Relaxed structures: Fm-3m MgS(100) on I4/mmm SrO2(001)

1 cell of MgS(100) on 1 of SrO2(001), with [01-1] along [100]; the film is strained by −3.6% and −3.6% in the plane and +2.5% along its normal. The learned potential PET-MAD placed the film on the substrate, for up to three pairs of terminations. DFT then relaxed up to 6 Å on each side of the interface, with the rest of the substrate held and the rest of the film rigid, and the same atoms of each slab alone.

The interface (7 Mg, 12 O, 7 S and 6 Sr atoms), relaxed in r2SCAN+rVV10:
32
Lattice="3.5317 0 0 0 3.5317 0 0 0 50.4" pbc="T T F"
O 3.528 3.525 7.044
Sr 1.762 1.759 7.843
O 3.528 3.525 8.553
O 1.756 1.771 10.396
Sr 3.527 0.001 11.147
O 1.766 1.766 11.888
O 0 0 13.71
Sr 1.766 1.766 14.459
O 0 0 15.208
O 1.766 1.766 17.03
Sr 0 0 17.779
O 1.766 1.766 18.528
O 0 0 20.35
Sr 1.767 1.762 21.094
O 0.003 3.528 21.838
O 1.758 1.806 23.678
Sr 3.531 0.005 24.406
O 1.776 1.725 25.168
S 3.527 0.027 27.414
Mg 1.76 1.795 27.41
Mg 3.527 0.025 30.055
S 1.761 1.791 30.056
S 3.527 0.025 32.708
Mg 1.761 1.791 32.708
Mg 3.527 0.025 35.362
S 1.761 1.791 35.362
S 3.527 0.025 38.016
Mg 1.761 1.791 38.016
S 1.76 1.789 40.634
Mg 3.525 0.024 40.73
Mg 1.76 1.788 43.183
S 3.527 0.021 43.389

The strained slab of Fm-3m MgS(100) alone (7 Mg and 7 S atoms), relaxed in r2SCAN+rVV10:
14
Lattice="3.5317 0 0 0 3.5317 0 0 0 30.24" pbc="T T F"
S 3.529 0.023 7.082
Mg 1.763 1.789 7.289
Mg 3.53 0.024 9.761
S 1.764 1.789 9.832
S 3.53 0.025 12.466
Mg 1.765 1.791 12.466
Mg 3.53 0.025 15.12
S 1.765 1.791 15.12
S 3.53 0.025 17.773
Mg 1.765 1.791 17.773
S 1.764 1.788 20.392
Mg 3.529 0.023 20.488
Mg 1.763 1.788 22.94
S 3.53 0.02 23.147
